Relaxed structures: amorphous Ge15Sb7S61.6Se16.4

A learned potential made each cell by melting and quenching, and set its density. DFT then relaxed only the atoms.

A cell of the glass (Ge12S49Sb6Se13), relaxed in r2SCAN-D3:
80
Lattice="13.3162 0 0 0 13.3162 0 0 0 13.3162" pbc="T T T"
S 10.507 1.171 0.43
Se 3.776 3.894 0.646
Se 6.151 10.387 0.779
S 0.289 2.756 1.143
S 12.884 4.663 1.362
S 5.551 2.866 1.689
Se 2.43 6.814 1.72
S 8.902 4.369 2.177
S 5.516 11.898 2.233
S 3.029 8.769 2.324
S 5.873 6.52 2.427
Se 9.353 11.495 2.353
Ge 9.856 0.48 2.452
S 9.127 8.019 2.739
Se 0.192 11.652 3.048
Ge 7.989 6.159 3.095
Se 12.587 8.713 3.148
Ge 0.103 1.903 3.211
Se 1.676 0.115 3.368
S 7.947 1.184 3.39
Ge 7.392 12.341 3.384
S 5.322 3.372 3.581
Sb 0.365 5.619 3.594
Se 11.283 1.432 4.09
Ge 10.781 7.635 4.205
S 3.668 8.888 4.301
Ge 5.052 7.094 4.427
S 1.053 3.446 4.487
S 11.317 5.529 4.525
S 4.577 1.624 4.612
Sb 13.253 10.191 5.202
S 7.857 5.83 5.331
S 3.777 5.519 5.431
S 6.878 11.503 5.413
S 6.819 7.575 5.721
S 10.864 10.6 5.692
S 10.427 8.657 6.195
S 4.721 2.278 6.517
S 8.135 12.493 6.716
S 6.691 2.194 7.15
S 1.286 0.777 7.172
S 0.205 6.998 7.232
Se 3.65 6.474 7.359
S 11.965 3.838 7.498
S 13.251 12.612 7.539
Sb 1.071 4.75 7.662
S 11.459 0.313 7.811
S 6.963 0.309 7.946
Ge 12.31 2.159 8.844
S 1.233 1.743 9.021
Ge 12.602 7.417 9.213
S 12.018 9.569 9.246
Se 10.654 6.075 9.507
S 2.221 10.601 9.451
S 4.574 4.634 9.796
S 6.128 7.823 9.934
Sb 6.947 5.467 10.059
S 0.969 4.88 10.171
S 5.491 11.45 10.417
Se 9.376 2.011 10.494
S 4.667 2.727 10.531
Ge 0.259 10.513 10.507
S 0.875 6.866 10.686
S 11.489 2.549 10.897
S 9.523 7.38 10.939
S 12.845 12.538 11.018
Ge 3.544 10.753 11.265
S 8.945 11.584 11.612
S 5.704 8.259 11.902
S 3.711 8.624 12.058
Ge 9.004 0.411 12.247
Se 3.208 2.523 12.218
Ge 6.78 11.762 12.227
Se 6.879 5.081 12.574
S 0.485 9.658 12.569
S 6.867 0.606 12.835
S 2.981 12.309 12.756
S 10.11 7.136 12.877
Sb 9.385 4.741 13.111
Sb 0.571 12.047 13.199

A cell of the glass (Ge12S50Sb6Se13), relaxed in r2SCAN-D3:
81
Lattice="13.3702 0 0 0 13.3702 0 0 0 13.3702" pbc="T T T"
S 13.103 9.485 0.084
S 8.254 12.316 0.063
S 12.008 12.834 0.113
S 2.985 2.936 0.158
S 3.985 12.83 0.232
S 2.048 12.758 0.79
Se 6.631 2.18 1.002
Ge 4.407 1.503 1.153
S 2.733 8.166 1.35
Se 12.051 6.22 1.545
Se 4.915 8.264 1.521
S 13.26 2.388 1.99
Ge 2.007 2.95 2.222
Se 5.794 4.874 2.492
S 10.593 9.659 2.549
S 9.831 3.434 2.568
S 7.508 10.131 2.968
S 3.457 1.51 3.155
S 1.859 4.883 3.211
S 5.378 6.941 3.233
S 10.315 0.047 3.259
Sb 8.528 5.466 3.287
Ge 11.513 7.703 3.303
Sb 12.734 4.422 3.365
S 0.362 12.356 3.717
Ge 9.433 1.902 4.136
S 9.314 10.01 4.092
S 6.38 11.254 4.19
S 7.286 1.377 4.304
Se 0.037 8.796 4.32
Ge 11.925 13.094 4.758
S 10.491 6.612 4.854
S 5.096 10.026 5.239
Se 4.495 4.119 5.299
Ge 6.609 3.081 5.604
S 8.127 4.709 5.6
Sb 1.586 11.291 5.556
S 12.355 1.734 5.658
S 0.592 7.098 5.658
Se 2.797 7.179 5.741
S 10.417 2.241 6.138
S 2.978 13.33 6.168
Se 11.337 11.511 6.409
S 3.497 3.411 7.137
S 6.813 7.539 7.169
Ge 5.864 9.548 7.319
S 13.311 11.681 7.385
S 6.602 1.868 7.483
S 3.284 7.602 7.841
S 7.522 10.784 8.202
S 3.074 13.011 8.166
S 3.818 9.555 8.29
S 1.802 1.157 8.902
Se 4.285 4.555 8.864
Se 8.278 4.718 8.974
Ge 6.34 3.363 9.086
S 12.517 8.397 9.071
Ge 7.369 6.863 9.227
S 6.73 12.304 9.337
S 12.341 6.419 9.501
S 0.942 8.798 10.031
S 8.977 7.943 10.302
S 2.713 1.71 10.596
S 5.778 6.96 10.812
Se 10.614 10.979 10.82
S 0.852 12.011 10.802
S 6.416 2.209 10.962
S 5.95 11.515 11.064
S 9.834 1.545 11.407
Se 13.007 2.766 11.493
S 12.091 6.491 11.559
Ge 0.444 7.895 12.047
Ge 12.622 11.162 12.071
Sb 1.081 0.655 12.19
Ge 10.1 12.821 12.218
Sb 7.713 7.352 12.341
S 7.439 10.817 12.298
S 11.155 2.575 12.579
Sb 6.091 4.043 12.628
S 8.356 5.003 12.751
Se 2.224 6.712 13.09

A cell of the glass (Ge12S50Sb6Se13), relaxed in r2SCAN-D3:
81
Lattice="13.3702 0 0 0 13.3702 0 0 0 13.3702" pbc="T T T"
S 7.957 13.094 0.324
S 5.929 6.623 0.426
Ge 12.944 10.022 0.539
S 10.78 10.425 0.484
S 3.875 9.684 0.712
S 2.795 3.398 0.881
S 6.387 3.19 1.664
Ge 4.465 7.755 1.665
S 2.545 6.644 1.834
Ge 6.645 5.319 2.091
S 10.307 2.257 2.167
S 12.969 4.896 2.202
S 8.759 5.977 2.314
S 0.637 10.578 2.408
S 0.433 1.222 2.476
Ge 2.384 2.26 2.797
Ge 12.323 2.835 2.954
Se 4.098 0.65 3.124
S 7.494 0.422 3.774
Se 5.427 7.959 3.827
Sb 5.919 2.324 3.94
S 13.148 5.978 3.92
Se 11.505 7.5 3.893
S 5.455 5.748 3.952
Se 10.911 11.274 3.985
Se 9.306 4.853 4.119
Sb 12.906 9.602 4.477
Se 2.376 3.841 4.599
Se 2.054 8.818 4.731
S 9.03 0.912 5.073
S 11.957 2.838 5.152
S 9.274 10.575 5.244
S 1.749 12.617 5.278
Se 8.896 6.468 5.803
S 4.987 10.97 5.806
Ge 0.594 3.221 6.048
S 0.223 13.208 6.531
S 4.666 1.13 6.599
Sb 8.387 12.486 6.622
S 7.12 5.72 6.884
S 2.171 8.246 6.867
S 12.594 9.481 7.089
Sb 3.435 12.362 7.091
S 0.583 5.115 7.268
Sb 5.359 8.995 7.255
S 0.919 1.505 7.498
S 1.1 9.777 7.763
Se 10.54 12.462 8.087
S 7.661 9.61 8.225
S 4.955 1.831 8.505
S 3.983 5.285 8.81
Ge 7.894 5.466 8.986
Se 3.32 3.226 9.085
S 13.359 4.385 9.175
Se 10.21 5.859 9.167
S 11.215 2.161 9.282
S 4.408 9.913 9.314
S 9.889 0.571 9.582
S 7.804 3.43 9.919
Ge 6.494 10.488 9.87
S 6.506 6.866 10.119
S 6.794 12.704 10.103
Ge 9.989 3.767 10.254
Se 13.363 6.07 10.517
S 4.979 5.645 10.64
S 12.652 11.087 10.83
S 1.786 5.539 11.821
S 3.981 1.179 11.948
Sb 10.563 11.929 11.892
S 6.914 9.937 11.994
Ge 6.511 12.131 12.249
S 10.595 4.032 12.401
S 3.242 8.722 12.372
S 0.612 11.304 12.382
S 8.253 1.536 12.723
S 11.864 0.47 12.805
S 2.349 1.942 12.855
Se 4.258 12.475 12.871
Ge 1.746 7.265 13.222
Ge 10.373 1.997 13.296
S 12.978 7.838 13.362

A cell of the glass (Ge12S49Sb6Se13), relaxed in r2SCAN-D3:
80
Lattice="13.3162 0 0 0 13.3162 0 0 0 13.3162" pbc="T T T"
S 0.191 7.765 0.032
S 11.301 12.33 0.04
S 12.169 9.306 0.205
Ge 13.255 11.261 0.192
Se 7.13 6.133 0.498
S 6.371 8.188 0.699
Sb 11.973 3.735 0.775
Se 5.77 2.961 0.93
Se 8.994 1.528 1.142
Ge 3.467 2.377 1.327
S 2.076 4.089 1.269
S 4.974 11.581 1.538
Ge 3.046 12.774 1.61
S 7.763 9.332 1.712
Ge 10.927 0.353 1.791
S 12.653 1.737 1.985
S 1.25 11.449 2.009
S 6.277 4.763 2.097
Se 0.216 6.916 2.079
S 10.652 5.028 2.446
S 2.289 7.338 2.845
S 3.237 1.071 3.145
Sb 2.75 5.027 3.486
S 5.594 11.66 3.53
S 10.197 12.678 3.603
Ge 6.695 9.699 3.686
Se 5.556 7.652 3.924
Sb 12.187 11.381 4.331
Ge 10.88 4.15 4.468
S 0.58 5.242 4.72
S 9.331 2.598 4.791
Se 10.017 7.541 4.945
S 12.959 3.432 4.999
S 0.311 13.287 4.962
S 2.988 9.87 5.317
S 6.105 3.704 5.445
S 7.969 10.337 5.427
S 10.76 5.762 6.041
S 1.115 9.939 6.08
Ge 5.169 7.724 6.245
S 3.571 6.206 6.513
Ge 8.576 8.489 6.54
S 0.443 8.038 6.579
S 11.422 11.346 6.671
Sb 8.152 3.318 6.836
S 2.832 2.905 6.899
S 4.373 9.736 6.865
Ge 4.643 4.278 6.992
Ge 12.8 13.067 7.007
S 7.921 0.892 7.237
S 6.97 7.196 7.427
S 11.755 1.597 7.662
Se 1.409 12.619 8.352
S 9.582 9.153 8.467
Se 13.112 8.376 8.687
S 2.051 2.898 8.768
S 11.024 7.716 8.785
S 5.645 4.408 8.935
S 1.157 4.829 8.995
S 4.691 0.69 9.09
Ge 6.913 0.618 9.191
S 7.675 11.865 9.58
Sb 10.908 1.039 9.913
S 3.51 7.667 9.881
S 11.452 11.935 9.933
Ge 0.187 12.672 10.349
S 11.318 4.381 10.436
Se 5.348 8.624 10.381
Sb 4.78 2.678 10.515
S 8.431 5.971 10.457
Se 7.312 2.108 10.964
S 1.247 5.315 10.952
S 13.059 1.403 11.106
S 10.095 5.598 11.334
Se 4.76 10.766 11.391
Se 3.264 6.068 11.492
Se 6.952 11.424 11.628
S 1.326 11.387 11.77
S 9.969 2.794 12.951
S 2.993 0.79 13.116

A cell of the glass (Ge12S48Sb4Se13), relaxed in r2SCAN-D3:
77
Lattice="13.1355 0 0 0 13.1355 0 0 0 13.1355" pbc="T T T"
S 3.443 11.183 0.265
Se 3.188 6.084 0.365
S 11.931 9.161 0.577
Sb 7.549 6.042 0.798
Ge 13.125 7.344 1.125
S 12.648 2.448 1.225
Sb 2.789 2.555 1.204
Se 11.705 5.434 1.516
S 8.004 11.133 1.615
Ge 8.311 8.93 1.799
S 11.794 12.375 1.82
S 4.964 3.515 2.023
S 8.928 1.625 2.079
S 6.461 7.8 2.237
S 8.989 3.57 2.757
Ge 11.851 9.306 2.808
Ge 10.501 0.461 3.205
S 1.784 3.518 3.236
S 0.331 7.808 3.307
S 12.737 11.307 3.29
Se 6.011 0.232 3.618
Se 9.765 8.544 3.648
Ge 7.686 11.71 3.746
Ge 3.805 4.237 3.784
S 3.89 6.501 3.822
S 11.824 1.892 4.293
S 8.575 3.73 4.773
S 9.564 12.349 4.769
S 7.15 10.124 5.252
Se 10.507 4.688 5.491
S 4.751 3.577 5.686
S 4.49 7.13 5.653
S 6.557 6.782 5.777
S 5.207 10.56 5.766
Ge 5.316 12.793 5.793
S 3.214 0.163 6.263
S 11.438 1.469 6.286
S 9.943 6.53 6.546
S 11.701 9.848 6.517
S 1.933 9.278 6.676
Ge 3.365 2.306 6.881
S 1.252 2.99 6.89
Sb 13.052 7.792 6.904
S 6.828 0.722 7.015
Se 0.226 0.965 7.11
S 10.156 9.542 7.812
Ge 6.628 6.132 7.911
S 11.717 4.078 8.399
Se 7.89 4.181 8.362
S 2.739 9.706 8.488
S 4.628 6.31 8.918
Se 4.374 2.895 8.988
Sb 9.932 5.72 8.973
Ge 6.407 0.091 9.096
S 5.925 11.051 9.085
S 7.581 7.78 9.19
Se 1.827 11.599 9.201
S 12.549 7.743 9.317
Se 11.277 9.543 9.708
Se 8.557 0.611 9.971
S 13.027 4.299 9.99
S 4.585 1.004 10.055
Ge 5.932 7.136 10.564
Se 13.134 2.376 10.934
S 0.864 11.029 11.127
Ge 6.082 10.615 11.257
S 8.313 10.731 11.647
S 4.998 8.743 11.763
S 6.334 5.415 11.89
S 8.283 12.775 11.937
S 2.496 4.216 12.546
S 1.81 12.127 12.577
S 11.608 2.505 12.733
Se 10.758 4.945 12.658
S 5.14 12.11 12.681
S 1.65 7.481 12.806
S 8.869 7.905 13.022

A cell of the glass (Ge12S49Sb6Se13), relaxed in r2SCAN-D3:
80
Lattice="13.3162 0 0 0 13.3162 0 0 0 13.3162" pbc="T T T"
Ge 5.445 1.931 0.09
Ge 12.467 5.181 0.098
S 7.275 3.243 0.245
S 1.162 1.051 0.551
Ge 1.375 9.813 0.645
S 8.703 8.117 0.918
S 12.753 10.932 0.902
S 11.372 3.507 1.109
S 4.853 5.497 1.104
S 1.935 4.011 1.379
Sb 6.471 10.379 1.366
S 8.509 0.105 1.793
S 12.258 6.658 1.775
S 3 5.646 1.994
S 4.541 1.994 2.104
S 8.594 11.423 2.191
Sb 2.74 0.278 2.302
S 7.267 8.294 2.423
Se 2.147 8.87 2.664
Ge 11.128 4.98 2.751
S 5.251 11.588 3.158
S 8.959 5.132 3.32
Se 7.58 1.208 3.488
Ge 3.71 10.189 3.892
S 1.615 1.645 4.047
Se 10.399 8.306 4.145
S 11.469 1.109 4.44
S 12.3 11.096 4.373
Se 4.919 8.293 4.689
S 11.924 4.521 4.771
Ge 9.33 1.203 5.073
S 12.154 9.202 5.126
S 4.744 3.052 5.274
Ge 9.764 4.698 5.357
Se 2.391 11.416 5.46
Ge 3.032 1.638 5.749
S 2.44 5.886 5.696
S 8.885 7.97 5.713
Ge 11.479 12.632 5.766
S 9.299 12.615 6.282
S 3.832 12.879 6.268
S 8.915 2.935 6.444
S 1.378 7.454 6.474
S 5.457 9.086 6.698
S 9.531 6.383 6.839
Se 5.223 4.047 7.19
Ge 2.94 4.642 7.504
Se 1.833 2.533 7.587
S 12.726 12.887 7.668
S 4.816 7.693 8.026
S 13.289 10.989 8.082
Sb 6.464 11.917 8.391
Sb 2.428 8.057 8.612
S 5.668 0.93 8.745
S 11.459 10.108 8.752
S 12.129 8.266 9.276
S 2.47 5.718 9.394
Se 7.075 5.896 9.517
Se 8.97 4.547 9.772
S 8.511 12.078 9.902
S 4.84 11.125 9.98
S 2.056 0.006 10.343
S 8.191 2.592 10.408
S 8.738 8.92 10.549
Sb 4.489 0.216 10.697
Ge 7.291 7.39 11.354
S 8.296 10.774 11.429
S 11.679 5.88 11.467
S 4.14 2.491 11.696
Sb 11.984 8.304 11.775
S 5.249 8.113 11.966
Se 12.643 11.654 12.126
Se 4.551 6.025 12.299
S 8.651 2.295 12.374
Se 1.195 8.049 12.421
Ge 1.439 12.752 12.393
Se 6.031 13.073 12.696
S 1.185 4.497 12.848
S 8.279 6.432 13.144
S 2.909 11.253 13.187
